Relaxed structures from a DFT study of one W atom on free-standing graphene with a four-atom hole (one C and its three neighbours) whose 6 rim atoms each carry one H

They can include metastable forms and reference structures, such as a clean host or a free molecule. Learned potentials proposed many of the starting structures, and made any amorphous part.

A slab (C68H6W), relaxed in r2SCAN+rVV10:
75
Lattice="14.7285 0 0 -7.3642 12.7552 0 0 0 14" pbc="T T F"
H 5.985 11.293 5.024
H -6.163 11.417 5.216
C 8.567 10.487 5.766
C 6.092 10.563 5.837
C 7.354 9.827 5.927
C -4.917 9.911 6.164
H 0.417 1.627 6.334
C 7.354 8.474 6.338
C 4.864 9.91 6.296
C -3.702 10.649 6.331
C -4.913 8.511 6.409
C -3.683 12.091 6.428
C 4.926 0.034 6.513
C 2.527 0.101 6.51
C 6.123 7.796 6.47
C 8.589 7.797 6.459
C 4.883 8.512 6.462
C -2.476 9.947 6.488
C 7.375 0.023 6.634
C 2.514 1.491 6.565
C 4.936 1.45 6.612
C 1.306 2.191 6.566
C 3.733 2.184 6.642
C 6.133 6.401 6.631
C 8.59 6.393 6.629
C -3.688 7.815 6.581
C 3.667 7.813 6.649
C -2.466 8.525 6.578
C -0.011 9.943 6.643
C 2.452 9.941 6.641
C 3.688 10.649 6.585
C -1.237 10.654 6.564
C -1.22 12.073 6.552
H -5.797 12.389 6.641
C 7.376 1.442 6.685
C 6.159 2.156 6.676
C 3.7 3.588 6.728
C 6.147 3.572 6.713
C 4.923 4.29 6.727
C 7.369 4.278 6.727
C 4.908 5.697 6.713
C 7.365 5.692 6.67
C 9.816 5.691 6.724
C -3.689 6.402 6.715
C 3.677 6.4 6.738
C -1.239 7.816 6.699
C 1.213 7.811 6.719
C -0.011 8.524 6.688
C 2.444 8.522 6.658
C 1.223 10.65 6.667
C 1.235 12.068 6.678
C 9.831 0.016 6.797
C 8.597 2.149 6.769
C 1.232 3.559 6.805
C 8.593 3.568 6.773
C 2.464 4.282 6.806
C 9.813 4.28 6.812
C -2.466 5.696 6.828
C 2.452 5.694 6.809
C -1.238 6.402 6.818
C 1.218 6.396 6.796
C 9.816 1.44 6.854
C 11.033 3.573 6.937
C -0.011 5.678 6.874
C 3.703 12.071 6.859
C 11.022 2.157 6.995
C -2.473 4.285 6.969
C -0.012 4.265 6.977
C -1.256 3.573 7.168
C 12.256 0.009 7.274
C 12.222 1.454 7.29
C 13.371 2.215 7.522
W 6.574 11.679 7.511
H -0.499 1.715 7.949
H 6.297 10.873 8.976

A slab (C68H6W, net moment 2 μB), relaxed in r2SCAN+rVV10:
75
Lattice="14.7285 0 0 -7.3642 12.7552 0 0 0 14" pbc="T T F"
H -6.276 11.047 5.553
H -5.341 12.667 5.554
C 2.511 0.091 6.509
C 8.541 10.534 6.507
H 0.413 1.691 6.63
H 6.107 11.551 6.629
C -4.905 9.874 6.83
C -3.664 10.618 6.849
C -3.64 12.065 6.832
C 2.501 1.503 6.914
C 7.313 9.836 6.911
C 6.114 10.519 6.949
C 1.311 2.201 6.95
C 4.937 0.008 7.137
C 9.826 8.475 7.136
C -2.445 9.914 7.141
C 3.709 2.153 7.238
C 7.354 8.465 7.235
C 4.93 1.425 7.256
C -3.681 7.784 7.282
C 8.595 7.772 7.254
C -2.45 8.5 7.277
C -1.223 10.626 7.277
C -1.218 12.05 7.282
C 7.368 0.003 7.431
C 6.14 2.126 7.42
C 1.236 3.546 7.364
C 3.69 3.551 7.43
C 8.592 6.374 7.419
C 11.045 6.372 7.431
C -1.226 7.791 7.431
C 6.133 7.783 7.429
C 0.003 9.921 7.431
C 4.911 9.912 7.363
C 7.365 1.418 7.473
C 6.137 3.545 7.5
C 2.46 4.256 7.479
C 4.915 4.256 7.52
C 7.36 4.253 7.532
C -2.457 5.664 7.531
C 7.362 5.667 7.5
C 9.818 5.667 7.472
C -1.229 6.373 7.531
C 6.136 6.37 7.519
C 1.229 7.793 7.537
C 0.001 8.502 7.466
C 4.908 8.496 7.477
C 1.23 10.632 7.531
C 1.23 12.051 7.531
C 8.58 2.131 7.575
C 8.586 3.546 7.564
C 0 4.234 7.593
C 9.808 4.258 7.575
C -0.001 5.652 7.574
C 2.456 5.67 7.581
C 4.911 5.667 7.571
C 1.229 6.374 7.558
C 3.682 6.377 7.599
C 3.681 7.792 7.58
C 2.458 8.504 7.558
C 2.469 9.929 7.574
C 3.697 10.637 7.592
C 9.81 0.007 7.666
C 9.801 1.425 7.681
C 11.03 3.554 7.681
C 12.262 4.255 7.666
C 11.008 2.148 7.788
C -1.241 3.53 7.801
C 3.686 12.064 7.799
C 12.184 0.049 8.149
C 12.212 1.452 8.068
C 13.413 2.179 8.15
W -5.521 11.689 8.115
H -0.425 1.641 8.447
H 5.73 12.303 8.446

A slab (C68H6W), relaxed in r2SCAN+rVV10:
75
Lattice="14.7285 0 0 -7.3642 12.7552 0 0 0 14" pbc="T T F"
H -6.287 11.039 5.548
H -5.35 12.666 5.55
C 2.499 0.088 6.508
C 8.528 10.53 6.505
H 0.4 1.686 6.636
H 6.094 11.548 6.631
C -4.918 9.872 6.834
C -3.654 12.062 6.835
C 2.489 1.5 6.914
C 7.3 9.833 6.91
C 6.101 10.515 6.949
C -3.677 10.615 6.852
C 1.298 2.197 6.954
C 4.924 0.004 7.139
C 9.813 8.472 7.138
C -2.458 9.912 7.144
C 3.697 2.15 7.238
C 7.341 8.462 7.235
C 4.918 1.422 7.256
C -3.694 7.781 7.285
C 8.582 7.768 7.255
C -2.464 8.497 7.28
C -1.236 10.623 7.28
C -1.231 12.047 7.284
C 7.355 0 7.433
C 6.127 2.123 7.42
C 1.222 3.542 7.368
C 3.677 3.548 7.43
C 8.579 6.37 7.419
C 11.032 6.369 7.434
C -1.239 7.788 7.434
C 6.12 7.78 7.427
C -0.01 9.918 7.433
C 4.898 9.908 7.363
C 7.352 1.415 7.474
C 6.124 3.542 7.5
C 2.447 4.253 7.48
C 4.902 4.253 7.519
C 7.347 4.25 7.532
C -2.47 5.661 7.535
C 7.349 5.664 7.499
C 9.805 5.664 7.474
C -1.242 6.37 7.534
C 6.123 6.367 7.518
C 1.216 7.79 7.538
C -0.012 8.499 7.468
C 4.895 8.493 7.477
C 1.217 10.629 7.532
C 1.217 12.047 7.533
C 8.567 2.128 7.577
C 8.573 3.543 7.565
C -0.013 4.231 7.597
C 9.795 4.255 7.577
C -0.014 5.649 7.577
C 2.443 5.667 7.581
C 4.898 5.664 7.57
C 1.215 6.371 7.56
C 3.669 6.374 7.598
C 3.668 7.789 7.579
C 2.445 8.5 7.558
C 2.456 9.926 7.574
C 3.684 10.634 7.593
C 9.797 0.004 7.668
C 9.788 1.422 7.684
C 11.017 3.551 7.685
C 12.249 4.252 7.67
C 10.995 2.144 7.791
C -1.254 3.527 7.805
C 3.673 12.061 7.801
C 12.199 1.449 8.072
W -5.538 11.688 8.112
C 12.171 0.046 8.151
C 13.4 2.175 8.154
H 5.717 12.299 8.447
H -0.439 1.638 8.452

A slab (C68H6W, net moment 2 μB), relaxed in r2SCAN+rVV10:
75
Lattice="14.7285 0 0 -7.3642 12.7552 0 0 0 14" pbc="T T F"
H -6.181 11.399 5.247
C 8.57 10.435 5.73
H 6.112 11.552 5.704
C 7.332 9.811 5.985
C 6.11 10.51 5.996
C -4.942 9.871 6.134
C 7.343 8.441 6.346
C -3.709 10.616 6.32
C 8.573 7.757 6.435
C 9.799 8.468 6.393
C 4.914 9.912 6.42
H 0.378 1.612 6.512
C 6.115 7.768 6.514
C -2.472 8.488 6.549
C 4.896 8.488 6.55
C -2.478 9.909 6.45
C -1.244 10.617 6.536
C -3.695 12.026 6.493
C -1.236 12.032 6.52
C -2.464 12.738 6.519
C 2.491 1.447 6.589
C 4.911 1.406 6.57
C 7.35 1.406 6.613
C 3.705 2.143 6.602
C 6.126 2.115 6.601
C 6.117 3.532 6.636
C 7.339 4.238 6.649
C 7.342 5.652 6.619
C 6.115 6.359 6.621
C 8.57 6.352 6.583
C -3.701 7.777 6.557
C -0.01 9.913 6.63
C -0.011 12.745 6.581
C 2.484 0.041 6.712
C 8.563 2.119 6.698
C 8.565 3.534 6.699
C 3.671 3.554 6.704
C 4.891 4.25 6.682
C 4.89 5.665 6.7
C 9.796 5.656 6.678
C 3.667 6.375 6.749
C 11.025 6.366 6.692
C -1.245 7.784 6.698
C 1.214 7.792 6.75
C 3.671 7.791 6.688
C -0.015 8.496 6.695
C 2.444 8.501 6.691
C 2.462 9.926 6.675
C 1.218 10.624 6.666
C 3.693 10.637 6.671
C 1.217 12.041 6.651
H -5.846 12.321 6.66
C 9.797 -0.001 6.786
C 9.782 1.414 6.82
C 9.786 4.248 6.76
C 2.433 4.254 6.848
C -2.48 5.662 6.839
C 2.437 5.67 6.839
C 1.268 2.106 6.888
C 11.003 3.548 6.925
C -1.248 6.372 6.852
C 1.208 6.372 6.855
C 3.675 12.056 6.921
C 10.977 2.14 7.005
C 1.209 3.547 6.982
C 12.233 4.254 6.997
C -0.02 5.657 6.961
C -0.019 4.239 7.123
C -1.289 3.54 7.275
C 12.15 0.037 7.35
C 12.153 1.443 7.368
C 13.313 2.196 7.633
H 5.69 12.275 7.646
H -0.596 1.669 8.099
W 1.84 0.969 8.753

A slab (C68H6W, net moment 4 μB), relaxed in r2SCAN+rVV10:
75
Lattice="14.7285 0 0 -7.3642 12.7552 0 0 0 14" pbc="T T F"
H 5.99 11.308 5.024
H -6.158 11.443 5.254
C 8.569 10.5 5.78
C 6.094 10.571 5.831
C 7.356 9.835 5.921
C -4.917 9.916 6.172
C 7.354 8.476 6.312
C 4.864 9.912 6.279
C -3.702 10.65 6.348
H 0.417 1.615 6.402
C 6.122 7.797 6.436
C 8.588 7.798 6.433
C -4.914 8.513 6.397
C 4.883 8.513 6.434
C 4.926 0.034 6.517
C -2.476 9.947 6.491
C -3.683 12.09 6.457
C -1.22 12.073 6.544
C 7.375 0.023 6.613
C 2.528 0.095 6.571
C 2.514 1.486 6.608
C 4.936 1.45 6.607
C 1.306 2.185 6.615
C 3.733 2.183 6.65
C 7.364 5.692 6.626
C 6.132 6.401 6.589
C 8.59 6.393 6.591
C -3.688 7.815 6.567
C 3.667 7.813 6.621
C -2.466 8.525 6.572
C 2.443 8.522 6.637
C -0.011 9.943 6.631
C 2.451 9.941 6.623
C 3.688 10.65 6.569
C -1.236 10.653 6.56
C 7.376 1.442 6.655
C 8.596 2.149 6.734
C 6.159 2.156 6.65
C 3.699 3.588 6.719
C 6.146 3.572 6.678
C 8.592 3.568 6.733
C 4.922 4.29 6.697
C 7.369 4.278 6.683
C 4.908 5.697 6.677
C 9.815 5.691 6.691
C -3.69 6.401 6.692
C 3.677 6.4 6.71
C -1.239 7.815 6.69
C 1.213 7.811 6.705
C -0.012 8.523 6.677
C 1.223 10.65 6.651
C 1.235 12.067 6.657
H -5.791 12.38 6.734
C 9.829 0.016 6.775
C 9.815 1.441 6.826
C 1.231 3.557 6.826
C 2.464 4.282 6.804
C 9.812 4.28 6.777
C -2.467 5.696 6.813
C 2.452 5.694 6.794
C -1.239 6.401 6.81
C 1.217 6.395 6.787
C 3.7 12.072 6.846
C 11.031 3.573 6.914
C -0.012 5.678 6.872
C 11.02 2.158 6.975
C -2.475 4.285 6.957
C -0.014 4.265 6.988
C -1.26 3.574 7.175
C 12.249 0.01 7.272
C 12.215 1.456 7.288
C 13.36 2.218 7.536
W 6.56 11.673 7.52
H -0.519 1.72 7.984
H 6.264 10.857 8.976

A slab (C68H6W, net moment 2 μB), relaxed in r2SCAN+rVV10:
75
Lattice="14.7285 0 0 -7.3642 12.7552 0 0 0 14" pbc="T T F"
H 0.201 0.118 5.431
H -0.507 1.787 5.907
H -6.076 11.432 5.945
C 12.197 0.003 6.455
C 13.372 2.189 6.458
C 4.859 9.885 6.527
C 8.579 10.489 6.488
C 3.627 10.598 6.547
C 6.103 10.566 6.475
C 3.622 12.021 6.519
C 12.196 1.441 6.571
C 7.345 9.842 6.59
C 4.861 8.477 6.693
C 2.405 9.892 6.695
C 2.405 12.726 6.69
C 9.77 1.394 6.84
C 3.634 7.767 6.781
C 6.091 7.764 6.843
C 2.406 8.474 6.785
C 1.177 10.601 6.786
C 1.178 12.019 6.782
W 6.7 12.384 6.845
C 7.325 1.394 6.941
C 8.551 2.101 6.936
C 10.982 2.116 6.87
C -1.277 3.525 6.907
C 4.869 5.647 6.939
C 3.64 6.353 6.897
C 6.095 6.355 6.936
C 1.181 7.766 6.916
C 7.324 8.452 6.877
C -4.951 9.888 6.925
C -0.049 9.895 6.919
C -0.043 12.731 6.901
C 6.109 2.107 7.016
C 6.103 3.524 7.015
C 8.552 3.519 7.009
C 10.998 3.523 7.002
C 4.879 4.237 7.014
C 7.327 4.23 7.016
C 9.773 4.23 7.05
C 2.415 5.644 6.983
C 7.324 5.647 7.009
C 1.186 6.351 7.002
C -1.272 7.769 7.046
C 8.55 7.762 7.008
C -0.046 8.476 6.959
C -1.271 10.606 7.01
C -1.269 12.025 6.99
C 4.887 1.401 7.113
C 3.657 3.532 7.108
C -0.041 4.217 7.083
C 2.426 4.232 7.104
C 12.227 4.23 7.05
C -2.497 5.645 7.126
C -0.042 5.632 7.066
C 9.776 5.644 7.102
C 8.55 6.349 7.052
C -1.271 6.35 7.077
C 11.003 6.352 7.144
C -3.724 7.769 7.131
C -2.5 8.479 7.083
C 9.777 8.474 7.059
C -2.507 9.902 7.077
C -3.732 10.61 7.099
C -2.486 12.74 7.112
C 3.68 2.125 7.216
C 1.202 3.511 7.253
C -3.721 12.042 7.266
C 2.481 1.433 7.514
C 2.516 0.032 7.62
C 1.283 2.161 7.608
H 0.404 1.652 7.997
H -5.729 12.281 8.01
H 6.915 12.524 8.569

A slab (C68H6W, net moment 2 μB), relaxed in r2SCAN+rVV10:
75
Lattice="14.7285 0 0 -7.3642 12.7552 0 0 0 14" pbc="T T F"
H 14.384 0.322 5.441
H -6.202 11.368 5.584
C 8.53 10.471 6.199
C 7.314 9.844 6.5
C 6.068 10.571 6.548
C -4.956 9.886 6.582
H 0.409 1.626 6.69
C -3.731 10.609 6.724
C 7.326 8.46 6.836
C 9.782 8.481 6.811
C -2.506 9.903 6.839
C 4.849 9.892 6.8
C -3.71 12.045 6.836
C -3.719 7.776 6.926
C 6.098 7.773 6.929
C 8.556 7.768 6.87
C -2.495 8.482 6.913
C 4.859 8.483 6.898
C -1.27 10.609 6.896
C -1.255 12.03 6.876
C -2.47 12.748 6.863
C -0.029 12.736 6.939
C 2.506 0.043 7.025
C 2.486 1.436 7.038
C 4.906 1.409 6.968
C 7.342 1.4 6.974
C 1.292 2.149 7.038
C 3.704 2.139 7.042
C 6.128 2.115 6.993
C 8.566 2.107 7.019
C 6.118 3.533 7.032
C 8.564 3.527 7.03
C 7.34 4.239 7.025
C 7.335 5.655 7.01
C 9.786 5.651 7.017
C 6.106 6.365 7.014
C 8.561 6.357 6.969
C 11.011 6.359 7.017
C -1.27 7.771 7.017
C 3.639 7.775 7.015
C -0.044 8.478 7.013
C 2.409 8.477 7.012
C -0.048 9.897 6.967
C 2.409 9.894 6.997
C 1.182 10.604 6.996
C 3.634 10.602 6.986
C 1.19 12.02 6.996
W 6.697 12.355 6.987
C 9.782 1.396 7.084
C 3.673 3.545 7.108
C 4.896 4.25 7.074
C 9.785 4.237 7.064
C -2.491 5.649 7.11
C 4.882 5.659 7.073
C -1.267 6.355 7.125
C 1.188 6.352 7.143
C 3.65 6.362 7.098
C 1.182 7.766 7.057
C 2.416 12.723 7.098
C 10.991 2.116 7.18
C 1.211 3.521 7.224
C 11.005 3.527 7.159
C 2.441 4.243 7.202
C 12.234 4.233 7.223
C -0.042 5.634 7.204
C 2.426 5.655 7.173
C 3.633 12.01 7.172
C -0.043 4.221 7.325
H -5.758 12.294 7.359
C 4.837 12.722 7.417
C 12.185 1.41 7.503
C -1.283 3.522 7.456
C 13.328 2.151 7.826
H -0.624 1.686 8.427
H 7.433 12.329 8.559

A slab (C68H6W), relaxed in r2SCAN+rVV10:
75
Lattice="14.7285 0 0 -7.3642 12.7552 0 0 0 14" pbc="T T F"
H 14.134 0.116 5.196
H -6.369 11.061 5.436
H -5.635 12.494 5.778
H 0.491 1.727 6.024
C 2.606 0.123 6.256
C 8.476 10.496 6.356
C 2.56 1.491 6.546
C 1.352 2.2 6.503
C -3.663 12.072 6.546
C -4.947 9.91 6.623
C -3.711 10.622 6.602
C 7.299 9.806 6.752
C -2.484 9.913 6.815
C 6.108 10.563 6.839
W 6.787 12.475 6.842
C 3.738 2.148 6.946
C 1.253 3.522 6.935
C -2.471 8.492 6.926
C 9.801 8.5 6.907
C -1.245 10.61 6.946
C -2.439 12.752 6.87
C 4.939 1.409 7.012
C -3.698 7.785 6.972
C -1.243 7.777 7.029
C -1.229 12.032 6.996
C 3.704 3.542 7.141
C -0.002 4.214 7.106
C 2.47 4.238 7.134
C -2.459 5.647 7.117
C -0.007 5.635 7.112
C -1.236 6.354 7.091
C 11.04 6.363 7.09
C 8.588 7.767 7.062
C 7.344 8.443 7.081
C -0.017 8.481 7.073
C -0.025 9.899 7.073
C 7.37 1.393 7.235
C 6.156 2.108 7.197
C 12.278 4.226 7.225
C 2.452 5.65 7.229
C 9.823 5.65 7.18
C 1.22 6.353 7.151
C 8.597 6.359 7.191
C 1.213 7.769 7.151
C 6.122 7.763 7.239
C 2.439 8.478 7.219
C 4.896 8.483 7.234
C 2.436 9.897 7.248
C 4.9 9.902 7.154
C 1.209 10.604 7.197
C 1.22 12.017 7.236
C -0.004 12.732 7.16
C 8.599 2.101 7.316
C -1.22 3.511 7.284
C 6.149 3.527 7.28
C 8.601 3.522 7.304
C 11.049 3.519 7.294
C 4.925 4.241 7.278
C 7.374 4.234 7.308
C 9.825 4.231 7.265
C 4.91 5.65 7.327
C 7.368 5.651 7.288
C 3.676 6.358 7.301
C 6.135 6.352 7.313
C 3.669 7.774 7.279
C 3.665 10.609 7.32
C 9.814 1.391 7.382
C 11.034 2.104 7.403
C 2.451 12.716 7.384
C 3.659 12.003 7.497
C 13.449 2.117 7.636
C 12.244 1.419 7.67
C 4.905 12.716 7.836
H -0.391 1.696 8.125
H 5.323 12.373 8.804

A slab (C68H6W), relaxed in r2SCAN+rVV10:
75
Lattice="14.7285 0 0 -7.3642 12.7552 0 0 0 14" pbc="T T F"
H -5.989 10.887 5.267
H 6.025 11.438 6.123
C 8.63 10.45 6.267
H 14.491 0.225 6.393
C 7.352 9.788 6.609
C 6.127 10.481 6.63
C -4.846 9.854 6.806
H 0.43 1.722 7.032
C -3.667 10.618 7.033
C 7.389 8.449 7.079
C -4.86 8.478 7.081
C 2.461 0.04 7.248
C 8.625 7.764 7.15
C -2.431 9.92 7.235
C 4.941 9.907 7.179
C -3.679 12.063 7.152
C 4.923 0.002 7.283
C 2.51 1.475 7.329
C 1.336 2.22 7.336
C -3.641 7.787 7.319
C 6.168 7.783 7.314
C -2.422 8.504 7.343
C -1.202 10.634 7.335
C -1.204 12.051 7.321
C 7.389 0.005 7.406
C 4.942 1.426 7.415
C 7.394 5.671 7.449
C 8.624 6.375 7.36
C 4.941 8.502 7.362
C 0.033 9.93 7.449
C 3.74 10.64 7.447
W -6.735 11.996 7.45
C 7.391 1.423 7.455
C 6.166 2.131 7.469
C 8.61 2.135 7.53
C 3.737 2.157 7.467
C 8.616 3.55 7.534
C 6.168 3.55 7.523
C 7.392 4.257 7.508
C 9.852 5.671 7.465
C -3.649 6.378 7.473
C 6.171 6.378 7.465
C -1.193 7.799 7.511
C 3.719 7.807 7.545
C 0.032 8.512 7.518
C 2.494 8.514 7.534
C 2.507 9.936 7.496
C 1.263 10.64 7.485
C 1.259 12.056 7.463
C 9.845 0.013 7.574
C 9.835 1.428 7.623
C 3.724 3.568 7.586
C 4.95 4.269 7.577
C 9.84 4.265 7.569
C -2.427 5.676 7.63
C 4.946 5.681 7.582
C -1.199 6.389 7.65
C 3.722 6.395 7.632
C 1.262 7.805 7.586
C 1.271 3.571 7.652
C 11.059 3.562 7.719
C 2.503 4.281 7.682
C 0.029 5.671 7.741
C 2.496 5.692 7.702
C 1.261 6.391 7.679
C 3.727 12.068 7.682
C 11.036 2.152 7.79
C -2.442 4.268 7.777
C 0.026 4.26 7.832
C -1.223 3.551 8
C 12.203 0.044 8.106
C 12.227 1.454 8.12
C 13.399 2.198 8.342
H 5.729 12.261 8.442
H -0.467 1.675 8.733

A slab (C68H6W, net moment 2 μB), relaxed in r2SCAN+rVV10:
75
Lattice="14.7285 0 0 -7.3642 12.7552 0 0 0 14" pbc="T T F"
H 0.433 1.659 4.784
H -5.715 12.303 4.793
C 2.55 0.054 5.109
C 1.321 2.186 5.102
C 2.52 1.458 5.194
C 3.72 2.151 5.496
C 1.24 3.534 5.469
C -3.687 12.066 5.478
C 4.916 0.009 5.624
C 4.925 1.427 5.613
C 3.695 3.557 5.611
C 2.463 4.258 5.619
C 6.145 2.132 5.734
C -0.004 4.232 5.686
C 4.916 4.261 5.735
C -2.462 5.669 5.749
C -0.004 5.651 5.721
C 11.04 6.377 5.745
C -2.476 9.931 5.73
C -3.705 10.64 5.698
C 7.36 1.419 5.836
C 6.139 3.548 5.755
C 8.586 3.546 5.834
C 7.363 4.254 5.801
C 9.807 4.257 5.822
C 12.262 4.255 5.84
C 2.453 5.668 5.758
C 4.906 5.67 5.839
C 7.361 5.668 5.84
C 9.812 5.669 5.778
C -1.234 6.373 5.754
C 1.223 6.375 5.759
C 8.588 6.37 5.829
C -3.689 7.794 5.755
C -1.236 7.793 5.772
C -2.465 8.505 5.759
C -0.006 8.503 5.826
C -1.235 10.632 5.764
C -1.233 12.051 5.762
C 7.358 0.001 5.863
C 8.583 2.128 5.898
C -1.239 3.536 5.918
C 11.032 3.554 5.9
C 3.677 6.377 5.865
C 6.131 6.374 5.906
C 1.221 7.793 5.855
C 8.591 7.782 5.913
C 9.813 8.497 5.853
C -4.924 9.919 5.934
C -0.008 9.921 5.856
C 3.673 7.79 6.004
C 2.448 8.504 5.995
C 1.222 10.628 5.994
C 1.215 12.047 6
C 9.796 1.427 6.051
C 11.008 2.153 6.076
C 6.13 7.775 6.063
C 7.366 8.461 6.092
C 2.451 9.922 6.11
C 9.796 0.003 6.151
C 4.897 8.487 6.16
C 13.42 2.185 6.305
C 8.6 10.534 6.321
C 12.22 1.489 6.37
C 7.396 9.843 6.386
C 4.9 9.882 6.428
C 3.676 10.629 6.354
C 3.641 12.064 6.421
H -0.4 1.667 6.574
H -6.123 11.58 6.59
C 12.155 0.105 6.752
C 6.164 10.48 6.762
W 6.01 11.982 7.964
H 0.08 0.057 8.417
H 5.012 11.412 9.216
